Relaxed structures: Cmcm ZrGe2(021) on R-3m GeSb2Te4(0001)

3 cells of ZrGe2(021) on 6 of GeSb2Te4(0001), with [1-12] along [1-210]; the film is strained by +0.4% and −2.8% in the plane and +1.0% along its normal. The learned potential PET-MAD placed the film on the substrate, for up to three pairs of terminations. DFT then relaxed up to 6 Å on each side of the interface, with the rest of the substrate held and the rest of the film rigid, and the same atoms of each slab alone.

The interface (60 Ge, 24 Sb, 48 Te and 24 Zr atoms), relaxed in r2SCAN+rVV10:
156
Lattice="-8.5197 0 0 2.1299 -11.0674 0 0 0 53.76" pbc="T T F"
Te -6.388 -8.607 7.281
Te -2.128 -8.607 7.281
Te -4.258 -4.918 7.281
Te 0.002 -4.918 7.281
Te -6.388 -1.229 7.281
Te -2.128 -1.229 7.281
Sb -4.254 -9.835 8.98
Sb 0.006 -9.835 8.98
Sb -6.384 -6.146 8.98
Sb -2.124 -6.146 8.98
Sb -4.254 -2.457 8.98
Sb 0.006 -2.457 8.98
Te -6.388 -11.065 10.991
Te -2.129 -11.065 10.991
Te -4.258 -7.376 10.991
Te 0.001 -7.376 10.991
Te -6.388 -3.687 10.991
Te -2.129 -3.687 10.991
Ge -6.39 -8.608 12.647
Ge -2.13 -8.608 12.647
Ge -4.26 -4.919 12.647
Ge 0 -4.919 12.647
Ge -6.39 -1.23 12.647
Ge -2.13 -1.23 12.647
Te -4.26 -9.838 14.336
Te 0 -9.838 14.336
Te -6.39 -6.149 14.336
Te -2.13 -6.149 14.336
Te -4.26 -2.459 14.336
Te 0 -2.459 14.336
Sb -4.26 -7.378 16.345
Sb 0 -7.378 16.345
Sb -6.39 -3.689 16.345
Sb -2.13 -3.689 16.345
Sb -4.26 0 16.345
Sb 0 0 16.345
Te -6.39 -8.608 18.044
Te -2.13 -8.608 18.044
Te -4.26 -4.919 18.044
Te 0 -4.919 18.044
Te -6.39 -1.23 18.044
Te -2.13 -1.23 18.044
Te -4.26 -9.838 21
Te 0 -9.838 21
Te -6.39 -6.149 21
Te -2.13 -6.149 21
Te -4.26 -2.459 21
Te 0 -2.459 21
Sb -4.26 -7.378 22.7
Sb 0 -7.378 22.7
Sb -6.39 -3.689 22.7
Sb -2.13 -3.689 22.7
Sb -4.26 0 22.7
Sb 0 0 22.7
Te -6.39 -8.608 24.708
Te -2.13 -8.608 24.708
Te -4.26 -4.919 24.708
Te 0 -4.919 24.708
Te -6.39 -1.23 24.708
Te -2.13 -1.23 24.708
Ge -4.26 -9.838 26.397
Ge 0 -9.838 26.397
Ge -6.39 -6.149 26.397
Ge -2.13 -6.149 26.397
Ge -4.26 -2.459 26.397
Ge 0 -2.459 26.397
Te -0.056 -7.381 28.035
Te -4.182 -0.01 28.003
Te -6.307 -11.044 28.102
Te -4.33 -7.362 28.072
Te -2.121 -3.758 28.051
Te -6.361 -3.722 28.113
Sb -6.408 -8.553 30.009
Sb -2.179 -8.591 30.039
Sb -2.212 -1.259 29.963
Sb -6.404 -1.154 29.989
Sb 0.073 -4.906 30.072
Sb -4.211 -4.874 30.287
Te -0.184 -9.966 31.694
Te 0.144 -2.41 31.704
Te -4.394 -9.802 31.779
Te -2.064 -6.273 31.862
Te -6.379 -6.121 31.91
Te -4.026 -2.505 32.033
Ge 0.385 -8.134 33.99
Ge -0.373 -4.415 34
Ge -1.051 -0.759 34.007
Ge -4.462 -7.371 34.25
Ge -5.827 -0.009 34.32
Ge -5.254 -3.613 34.386
Zr -1.766 -6.699 35.013
Zr -1.034 -10.382 35.064
Zr -2.485 -2.991 35.078
Zr -6.843 -5.907 35.186
Zr -6.112 -9.609 35.302
Zr -7.534 -2.199 35.283
Ge -4.058 -5.315 35.84
Ge -3.347 -8.991 35.865
Ge -4.736 -1.606 35.967
Ge 0.06 -8.211 36.448
Ge -0.65 -4.543 36.453
Ge -1.353 -0.84 36.466
Ge -6.137 -7.65 37.254
Ge -6.843 -3.988 37.259
Ge -7.547 -0.29 37.288
Ge -2.135 -10.636 37.716
Ge -2.843 -6.955 37.696
Ge -3.549 -3.283 37.71
Zr 0.562 -10.032 38.455
Zr -0.148 -6.345 38.46
Zr -0.855 -2.661 38.453
Zr -4.386 -9.203 38.701
Zr -5.094 -5.521 38.7
Zr -5.799 -1.835 38.714
Ge -1.686 -8.61 39.417
Ge -2.396 -4.921 39.417
Ge -3.106 -1.232 39.417
Ge -6.873 -7.886 39.805
Ge -7.583 -4.197 39.805
Ge -8.293 -0.508 39.805
Ge -3.853 -11.002 40.726
Ge -4.563 -7.313 40.726
Ge -5.273 -3.624 40.726
Ge -0.519 -10.278 41.113
Ge -1.229 -6.589 41.113
Ge -1.94 -2.9 41.113
Zr -6.347 -9.678 41.805
Zr -7.057 -5.989 41.805
Zr -7.767 -2.3 41.805
Zr -2.767 -8.851 42.052
Zr -3.477 -5.162 42.052
Zr -4.186 -1.473 42.052
Ge -0.068 -8.254 42.808
Ge -0.778 -4.564 42.808
Ge -1.488 -0.875 42.808
Ge -5.356 -7.535 43.267
Ge -6.066 -3.845 43.267
Ge -6.776 -0.156 43.267
Ge -2.303 -10.664 44.089
Ge -3.013 -6.975 44.089
Ge -3.723 -3.286 44.089
Ge 1.176 -9.922 44.651
Ge 0.466 -6.233 44.651
Ge -0.244 -2.544 44.651
Zr -4.624 -9.275 45.248
Zr -5.334 -5.586 45.248
Zr -6.044 -1.897 45.248
Zr -1.134 -8.49 45.429
Zr -1.844 -4.801 45.429
Zr -2.554 -1.112 45.429
Ge 1.513 -7.95 46.268
Ge 0.803 -4.261 46.268
Ge 0.093 -0.572 46.268
Ge -2.536 -10.716 46.57
Ge -3.246 -7.027 46.57
Ge -3.956 -3.337 46.57

The strained slab of Cmcm ZrGe2(021) alone (48 Ge and 24 Zr atoms), relaxed in r2SCAN+rVV10:
72
Lattice="-8.5197 0 0 2.1299 -11.0674 0 0 0 25.92" pbc="T T F"
Ge 0.379 -8.186 6.671
Ge -0.331 -4.497 6.671
Ge -1.04 -0.808 6.671
Ge -3.676 -10.971 6.938
Ge -4.386 -7.282 6.938
Ge -5.096 -3.593 6.938
Zr -1.032 -10.416 7.81
Zr -1.742 -6.727 7.81
Zr -2.452 -3.038 7.81
Zr -6.078 -9.622 7.986
Zr -6.788 -5.933 7.986
Zr -7.498 -2.244 7.986
Ge -3.344 -8.975 8.573
Ge -4.054 -5.286 8.573
Ge -4.764 -1.597 8.573
Ge 0.145 -8.23 9.121
Ge -0.565 -4.541 9.121
Ge -1.275 -0.852 9.121
Ge -6.063 -7.682 9.961
Ge -6.773 -3.993 9.961
Ge -7.483 -0.304 9.961
Ge -2.105 -10.663 10.419
Ge -2.815 -6.974 10.419
Ge -3.525 -3.285 10.419
Zr 0.591 -10.06 11.147
Zr -0.119 -6.371 11.147
Zr -0.829 -2.682 11.147
Zr -4.352 -9.226 11.421
Zr -5.062 -5.537 11.421
Zr -5.772 -1.847 11.421
Ge -1.658 -8.629 12.115
Ge -2.368 -4.94 12.115
Ge -3.078 -1.251 12.115
Ge -6.846 -7.905 12.503
Ge -7.556 -4.216 12.503
Ge -8.266 -0.527 12.503
Ge -3.825 -11.021 13.424
Ge -4.535 -7.332 13.424
Ge -5.245 -3.643 13.424
Ge -0.492 -10.297 13.811
Ge -1.202 -6.608 13.811
Ge -1.912 -2.919 13.811
Zr -6.319 -9.697 14.503
Zr -7.029 -6.008 14.503
Zr -7.739 -2.319 14.503
Zr -2.739 -8.87 14.75
Zr -3.449 -5.181 14.75
Zr -4.159 -1.492 14.75
Ge -0.04 -8.273 15.507
Ge -0.75 -4.584 15.507
Ge -1.46 -0.894 15.507
Ge -5.329 -7.554 15.965
Ge -6.039 -3.865 15.965
Ge -6.749 -0.175 15.965
Ge -2.276 -10.684 16.788
Ge -2.986 -6.994 16.788
Ge -3.696 -3.305 16.788
Ge 1.204 -9.942 17.349
Ge 0.494 -6.253 17.349
Ge -0.216 -2.563 17.349
Zr -4.596 -9.294 17.946
Zr -5.306 -5.605 17.946
Zr -6.016 -1.916 17.946
Zr -1.106 -8.509 18.127
Zr -1.816 -4.82 18.127
Zr -2.526 -1.131 18.127
Ge -6.978 -7.969 18.966
Ge -7.688 -4.28 18.966
Ge -8.398 -0.591 18.966
Ge -2.508 -10.735 19.268
Ge -3.218 -7.046 19.268
Ge -3.928 -3.357 19.268
